Relaxed crystal structures

CaMnFe4O8 (R3m), relaxed in r2SCAN+U:
{"group": "R3m", "cell": {"a": 6.093, "c": 15.224}, "sites": [["Fe", "3a", 0, 0, 0.125], ["Ca", "3a", 0, 0, 0.8789], ["Mn", "3a", 0, 0, 0.5036], ["Fe", "9b", 0.5034, 0.4966, 0.0027], ["O", "3a", 0, 0, 0.2605], ["O", "3a", 0, 0, 0.7377], ["O", "9b", 0.1717, 0.8283, 0.0827], ["O", "9b", 0.8124, 0.1876, 0.9316]]}

MgMnFe4O8 (R3m), relaxed in r2SCAN+U:
{"group": "R3m", "cell": {"a": 5.988, "c": 14.767}, "sites": [["Fe", "3a", 0, 0, 0.125], ["Mg", "3a", 0, 0, 0.8817], ["Mn", "3a", 0, 0, 0.5047], ["Fe", "9b", 0.5027, 0.4973, 0.0032], ["O", "3a", 0, 0, 0.2609], ["O", "3a", 0, 0, 0.7464], ["O", "9b", 0.1727, 0.8273, 0.0824], ["O", "9b", 0.8229, 0.1771, 0.9291]]}

Mn5Fe2O8 (P1), relaxed in r2SCAN+U:
{"group": "P1", "cell": {"a": 5.309, "b": 5.42, "c": 6.791, "alpha": 105.2, "beta": 104.95, "gamma": 109.52}, "sites": [["Fe", "1a", 0.125, 0.625, 0.25], ["Fe", "1a", 0.4938, 0.4961, 0.0037], ["Mn", "1a", 0.2412, 0.2397, 0.4799], ["Mn", "1a", 0.3786, 0.8854, 0.7704], ["Mn", "1a", 0.6383, 0.115, 0.249], ["Mn", "1a", 0.7672, 0.7653, 0.537], ["Mn", "1a", 0.8748, 0.3828, 0.7592], ["O", "1a", 0.3806, 0.4182, 0.2612], ["O", "1a", 0.601, 0.605, 0.7551], ["O", "1a", 0.8714, 0.8447, 0.2594], ["O", "1a", 0.1448, 0.1491, 0.7547], ["O", "1a", 0.2674, 0.7294, 0.0157], ["O", "1a", 0.7417, 0.288, 0.0179], ["O", "1a", 0.4885, 0.9897, 0.496], ["O", "1a", 0.0044, 0.5049, 0.4967]]}

CaMnFe4O8 (F-43m), relaxed in r2SCAN+U:
{"group": "F-43m", "cell": {"a": 8.681}, "sites": [["Ca", "4a", 0, 0, 0], ["Mn", "4c", 0.25, 0.25, 0.25], ["Fe", "16e", 0.6255, 0.6255, 0.6255], ["O", "16e", 0.3865, 0.3865, 0.3865], ["O", "16e", 0.8574, 0.8574, 0.8574]]}

Fe2O3 (I41/amd), relaxed in r2SCAN+U:
{"group": "I4_1/amd", "origin": 2, "cell": {"a": 5.955, "c": 25.376}, "sites": [["Fe", "8e", 0, 0.25, 0.0448], ["Fe", "8d", 0, 0, 0.5], ["Fe", "16h", 0, 0.0092, 0.167], ["O", "16h", 0, 0.4843, 0.9138], ["O", "16h", 0, 0.4956, 0.2496], ["O", "16h", 0, 0.4698, 0.5761]]}

CaMn2Fe14O24 (C2/m), relaxed in r2SCAN+U:
{"group": "C2/m", "cell": {"a": 10.373, "b": 18.108, "c": 6.01, "beta": 124.61}, "sites": [["Ca", "2a", 0, 0, 0], ["Mn", "4f", 0.25, 0.25, 0.5], ["Fe", "8j", 0.1312, 0.3348, 0.8783], ["Fe", "2d", 0, 0.5, 0.5], ["Fe", "4h", 0, 0.1643, 0.5], ["Fe", "2b", 0, 0.5, 0], ["Fe", "4g", 0, 0.172, 0], ["Fe", "8j", 0.7437, 0.0827, 0.4795], ["O", "8j", 0.2569, 0.3348, 0.7471], ["O", "8j", 0.2574, 0.3357, 0.261], ["O", "8j", 1.0054, 0.247, 0.7538], ["O", "8j", 0.998, 0.4198, 0.7463], ["O", "4i", 0.2742, 0, 0.7487], ["O", "4i", 0.2694, 0, 0.3093], ["O", "8j", 0.9754, 0.0976, 0.7312]]}

Mn6Fe17O32 (P2/m), relaxed in r2SCAN+U:
{"group": "P2/m", "cell": {"a": 6.048, "b": 11.718, "c": 8.564, "beta": 89.5}, "sites": [["Mn", "1a", 0, 0, 0], ["Mn", "1c", 0, 0, 0.5], ["Mn", "2j", 0.5, 0.2313, 0], ["Mn", "1f", 0, 0.5, 0.5], ["Mn", "1h", 0.5, 0.5, 0.5], ["Fe", "2n", 0.2516, 0.5, 0.1194], ["Fe", "4o", 0.7529, 0.2521, 0.631], ["Fe", "1g", 0.5, 0, 0.5], ["Fe", "2i", 0, 0.253, 0], ["Fe", "4o", 0.253, 0.126, 0.7387], ["Fe", "4o", 0.2498, 0.3822, 0.7545], ["O", "2n", 0.5029, 0.5, 0.2481], ["O", "2n", 0.998, 0.5, 0.2474], ["O", "4o", 0.2457, 0.3677, 0.9915], ["O", "4o", 0.0073, 0.2523, 0.7581], ["O", "4o", 0.4854, 0.2497, 0.7484], ["O", "4o", 0.7685, 0.3827, 0.4899], ["O", "4o", 0.7505, 0.1231, 0.4993], ["O", "2m", 0.5353, 0, 0.2764], ["O", "2m", 0.9744, 0, 0.2771], ["O", "4o", 0.2168, 0.1248, 0.9732]]}

CaMn2Fe14O24 (Cm), relaxed in r2SCAN+U:
{"group": "Cm", "cell": {"a": 10.363, "b": 18.146, "c": 6.009, "beta": 124.55}, "sites": [["Ca", "2a", -0.0049, 0, 0.0061], ["Mn", "4b", 0.1289, 0.3349, 0.8772], ["Fe", "4b", 0.8738, 0.3333, 0.1263], ["Fe", "4b", 0.2532, 0.2514, 0.5021], ["Fe", "2a", -0.0034, 0.5, 0.4989], ["Fe", "4b", 0.0008, 0.1636, 0.5062], ["Fe", "2a", -0.0013, 0.5, -0.0037], ["Fe", "4b", -0.0004, 0.1714, -0.0028], ["Fe", "4b", 0.7453, 0.0826, 0.4818], ["Fe", "4b", 0.2563, 0.0816, 0.5235], ["O", "4b", 0.2616, 0.3309, 0.7372], ["O", "4b", 0.2634, 0.332, 0.2816], ["O", "4b", 0.9906, 0.2446, 0.7366], ["O", "4b", 0.9908, 0.4231, 0.7395], ["O", "4b", 0.7471, 0.3292, 0.2596], ["O", "4b", 0.7471, 0.3307, 0.7387], ["O", "4b", 1.0096, 0.249, 0.2593], ["O", "4b", 0.0009, 0.4188, 0.2522], ["O", "2a", 0.2686, 0, 0.7486], ["O", "2a", 0.7257, 0, 0.2514], ["O", "2a", 0.2634, 0, 0.3037], ["O", "2a", 0.7287, 0, 0.6895], ["O", "4b", 0.9815, 0.0951, 0.7389], ["O", "4b", 0.0252, 0.0992, 0.2704]]}

MnFe2O4 (P4122), relaxed in r2SCAN+U:
{"group": "P4_122", "cell": {"a": 6.016, "c": 8.482}, "sites": [["Mn", "4a", 0, 0.2481, 0], ["Fe", "4b", 0.5, 0.2472, 0], ["Fe", "4c", 0.2543, 0.2543, 0.375], ["O", "8d", 0.9889, 0.2629, 0.2544], ["O", "8d", 0.5086, 0.2622, 0.2387]]}

CaMn8Fe15O32 (P-1), relaxed in r2SCAN+U:
{"group": "P-1", "cell": {"a": 6.071, "b": 12.034, "c": 8.553, "alpha": 89.67, "beta": 89.37, "gamma": 90}, "sites": [["Ca", "1d", 0.5, 0, 0], ["Mn", "1a", 0, 0, 0], ["Mn", "2i", 0.5011, 0.2557, -0.0015], ["Mn", "2i", 0, 0.254, 0], ["Mn", "2i", 0.2499, 0.3753, 0.7486], ["Mn", "1h", 0.5, 0.5, 0.5], ["Fe", "2i", 0.2483, 0.4972, 0.1258], ["Fe", "2i", 0.7505, 0.2489, 0.6242], ["Fe", "2i", 0.7513, 0.7466, 0.6258], ["Fe", "1b", 0, 0, 0.5], ["Fe", "1f", 0.5, 0, 0.5], ["Fe", "2i", 0.2429, 0.129, 0.7364], ["Fe", "2i", 0.2435, 0.8721, 0.7367], ["Fe", "2i", 0.2507, 0.6236, 0.748], ["Fe", "1g", 0, 0.5, 0.5], ["O", "2i", 0.5116, 0.4931, 0.2469], ["O", "2i", 0.9919, 0.4948, 0.2622], ["O", "2i", 0.2391, 0.3698, 0.9987], ["O", "2i", 0.2384, 0.6253, 0.9879], ["O", "2i", 0.0062, 0.2468, 0.7441], ["O", "2i", 0.0164, 0.7473, 0.7423], ["O", "2i", 0.4887, 0.246, 0.7442], ["O", "2i", 0.4793, 0.7476, 0.7418], ["O", "2i", 0.7599, 0.3803, 0.4925], ["O", "2i", 0.7613, 0.6184, 0.5004], ["O", "2i", 0.7511, 0.1165, 0.5002], ["O", "2i", 0.7513, 0.881, 0.5016], ["O", "2i", 0.5394, 0.0007, 0.2711], ["O", "2i", 0.9733, 0.0007, 0.2668], ["O", "2i", 0.2347, 0.1326, 0.9717], ["O", "2i", 0.2357, 0.8664, 0.9706]]}

Mn6Fe17O32 (P-1), relaxed in r2SCAN+U:
{"group": "P-1", "cell": {"a": 6.021, "b": 11.861, "c": 8.561, "alpha": 89.85, "beta": 89.6, "gamma": 89.95}, "sites": [["Mn", "1a", 0, 0, 0], ["Mn", "2i", 0.4998, 0.2322, 0.0002], ["Mn", "2i", 0.2541, 0.3742, 0.7519], ["Mn", "1h", 0.5, 0.5, 0.5], ["Fe", "2i", 0.2495, 0.4967, 0.1243], ["Fe", "2i", 0.7523, 0.2482, 0.6292], ["Fe", "2i", 0.7523, 0.748, 0.63], ["Fe", "2i", -0.0004, 0.2528, -0.0019], ["Fe", "1b", 0, 0, 0.5], ["Fe", "1f", 0.5, 0, 0.5], ["Fe", "2i", 0.2533, 0.1231, 0.7417], ["Fe", "2i", 0.2515, 0.8776, 0.7414], ["Fe", "2i", 0.2515, 0.6253, 0.7518], ["Fe", "1g", 0, 0.5, 0.5], ["O", "2i", 0.5106, 0.4931, 0.2467], ["O", "2i", 0.9927, 0.4948, 0.2605], ["O", "2i", 0.2439, 0.3651, 0.0021], ["O", "2i", 0.2418, 0.6292, 0.9908], ["O", "2i", 0.0036, 0.2488, 0.7588], ["O", "2i", 0.0135, 0.7473, 0.7557], ["O", "2i", 0.4913, 0.2437, 0.7507], ["O", "2i", 0.4807, 0.7503, 0.7474], ["O", "2i", 0.7609, 0.3781, 0.4911], ["O", "2i", 0.7614, 0.6202, 0.4997], ["O", "2i", 0.7544, 0.1194, 0.4983], ["O", "2i", 0.7542, 0.8782, 0.499], ["O", "2i", 0.5324, 0.0008, 0.2763], ["O", "2i", 0.9743, 0, 0.2693], ["O", "2i", 0.2183, 0.1254, 0.9754], ["O", "2i", 0.2182, 0.8738, 0.9738]]}

Mn6Fe17O32 (C2/m), relaxed in r2SCAN+U:
{"group": "C2/m", "cell": {"a": 20.027, "b": 5.945, "c": 10.43, "beta": 99.52}, "sites": [["Mn", "2a", 0, 0, 0], ["Mn", "4i", 0.1224, 0.5, 0.8789], ["Mn", "2c", 0, 0, 0.5], ["Mn", "4f", 0.25, 0.25, 0.5], ["Fe", "4i", 0.3442, 0, 0.7839], ["Fe", "4i", 0.5961, 0, 0.5331], ["Fe", "4i", 0.845, 0, 0.2808], ["Fe", "2b", 0, 0.5, 0], ["Fe", "4i", 0.1258, 0, 0.3723], ["Fe", "4i", 0.2503, 0, 0.2449], ["Fe", "8j", -0.0018, 0.2514, 0.7445], ["Fe", "4e", 0.25, 0.25, 0], ["O", "4i", 0.4407, 0, 0.8122], ["O", "4i", 0.3113, 0, 0.9421], ["O", "8j", 0.3126, 0.2656, 0.6889], ["O", "4i", 0.6908, 0, 0.5747], ["O", "4i", 0.5567, 0, 0.6892], ["O", "8j", 0.5643, 0.2545, 0.43], ["O", "4i", 0.9417, 0, 0.3109], ["O", "4i", 0.8176, 0, 0.4473], ["O", "8j", 0.8103, 0.2567, 0.1836], ["O", "4i", 0.2035, 0, 0.0671], ["O", "4i", 0.0576, 0, 0.2089], ["O", "8j", 0.0496, 0.2554, 0.9263]]}

Mn7Fe16O32 (P-1), relaxed in r2SCAN+U:
{"group": "P-1", "cell": {"a": 10.44, "b": 5.942, "c": 10.439, "alpha": 89.89, "beta": 99.04, "gamma": 73.55}, "sites": [["Mn", "1a", 0, 0, 0], ["Mn", "2i", 0.2438, 0.3782, 0.8792], ["Mn", "1b", 0, 0, 0.5], ["Mn", "1f", 0.5, 0, 0.5], ["Mn", "1h", 0.5, 0.5, 0.5], ["Mn", "1d", 0.5, 0, 0], ["Fe", "2i", 0.6883, 0.6545, 0.7838], ["Fe", "2i", 0.192, 0.404, 0.533], ["Fe", "2i", 0.6901, 0.1549, 0.2809], ["Fe", "1c", 0, 0.5, 0], ["Fe", "2i", 0.2519, 0.8746, 0.3723], ["Fe", "2i", 0.5022, 0.7503, 0.2457], ["Fe", "2i", 0.9961, 0.2533, 0.7438], ["Fe", "2i", 0.996, 0.7506, 0.7439], ["Fe", "1e", 0.5, 0.5, 0], ["O", "2i", 0.8815, 0.5589, 0.8093], ["O", "2i", 0.6247, 0.6814, 0.9423], ["O", "2i", 0.6244, 0.9531, 0.6893], ["O", "2i", 0.6245, 0.4198, 0.6895], ["O", "2i", 0.3814, 0.3092, 0.5748], ["O", "2i", 0.1137, 0.4437, 0.6891], ["O", "2i", 0.1287, 0.6909, 0.4305], ["O", "2i", 0.1288, 0.1805, 0.4305], ["O", "2i", 0.8837, 0.0581, 0.3114], ["O", "2i", 0.6351, 0.1827, 0.4474], ["O", "2i", 0.6202, 0.4464, 0.1832], ["O", "2i", 0.6226, 0.9308, 0.184], ["O", "2i", 0.4106, 0.8027, 0.0655], ["O", "2i", 0.1153, 0.9427, 0.2087], ["O", "2i", 0.0974, 0.2088, 0.9253], ["O", "2i", 0.0975, 0.6942, 0.9252]]}

Mn7Fe16O32 (P-1), relaxed in r2SCAN+U:
{"group": "P-1", "cell": {"a": 6.026, "b": 11.864, "c": 8.552, "alpha": 89.84, "beta": 89.49, "gamma": 90.19}, "sites": [["Mn", "1a", 0, 0, 0], ["Mn", "2i", 0.4987, 0.2323, -0.0001], ["Mn", "2i", 0.2533, 0.3746, 0.752], ["Mn", "1h", 0.5, 0.5, 0.5], ["Mn", "1f", 0.5, 0, 0.5], ["Fe", "2i", 0.2494, 0.4968, 0.1243], ["Fe", "2i", 0.7507, 0.2474, 0.6288], ["Fe", "2i", 0.7545, 0.7474, 0.6301], ["Fe", "2i", 0.9981, 0.2526, 0.9981], ["Fe", "1b", 0, 0, 0.5], ["Fe", "2i", 0.2498, 0.1242, 0.7399], ["Fe", "2i", 0.252, 0.8776, 0.7413], ["Fe", "2i", 0.2529, 0.6255, 0.7517], ["Fe", "1g", 0, 0.5, 0.5], ["O", "2i", 0.5104, 0.4928, 0.2464], ["O", "2i", 0.9924, 0.4947, 0.2602], ["O", "2i", 0.243, 0.365, 0.0024], ["O", "2i", 0.2424, 0.6295, 0.9911], ["O", "2i", 0.0018, 0.2487, 0.7589], ["O", "2i", 0.016, 0.7474, 0.7559], ["O", "2i", 0.4896, 0.2441, 0.7505], ["O", "2i", 0.4819, 0.7511, 0.7474], ["O", "2i", 0.76, 0.3777, 0.4912], ["O", "2i", 0.7623, 0.6195, 0.4998], ["O", "2i", 0.7515, 0.1177, 0.4987], ["O", "2i", 0.7628, 0.8758, 0.4985], ["O", "2i", 0.533, -0.0008, 0.2825], ["O", "2i", 0.9742, 0.0007, 0.2684], ["O", "2i", 0.2173, 0.1255, 0.9746], ["O", "2i", 0.2201, 0.8745, 0.9737]]}

Mn7Fe16O32 (P-1), relaxed in HSE06:
{"group": "P-1", "cell": {"a": 6.017, "b": 11.811, "c": 8.535, "alpha": 89.77, "beta": 89.41, "gamma": 90.18}, "sites": [["Mn", "1a", 0, 0, 0], ["Mn", "2i", 0.4988, 0.226, 0.9993], ["Mn", "2i", 0.2541, 0.3744, 0.7537], ["Mn", "1h", 0.5, 0.5, 0.5], ["Mn", "1f", 0.5, 0, 0.5], ["Fe", "2i", 0.249, 0.4963, 0.1247], ["Fe", "2i", 0.7507, 0.2472, 0.6283], ["Fe", "2i", 0.7557, 0.7468, 0.6302], ["Fe", "2i", 0.9973, 0.2523, 0.9978], ["Fe", "1b", 0, 0, 0.5], ["Fe", "2i", 0.2484, 0.1243, 0.7386], ["Fe", "2i", 0.2513, 0.8777, 0.7405], ["Fe", "2i", 0.2538, 0.6257, 0.753], ["Fe", "1g", 0, 0.5, 0.5], ["O", "2i", 0.5089, 0.4922, 0.2452], ["O", "2i", 0.9927, 0.4944, 0.2606], ["O", "2i", 0.2395, 0.3646, 0.0033], ["O", "2i", 0.2403, 0.6287, 0.9905], ["O", "2i", -0.0015, 0.2482, 0.7589], ["O", "2i", 0.0158, 0.7477, 0.7554], ["O", "2i", 0.4871, 0.2428, 0.7477], ["O", "2i", 0.48, 0.7515, 0.746], ["O", "2i", 0.7606, 0.3773, 0.4915], ["O", "2i", 0.7633, 0.6195, 0.5004], ["O", "2i", 0.7495, 0.1169, 0.4998], ["O", "2i", 0.7661, 0.8749, 0.4993], ["O", "2i", 0.5354, 0.9991, 0.284], ["O", "2i", 0.9749, 0.0008, 0.2689], ["O", "2i", 0.2126, 0.1236, 0.9733], ["O", "2i", 0.217, 0.8763, 0.9725]]}
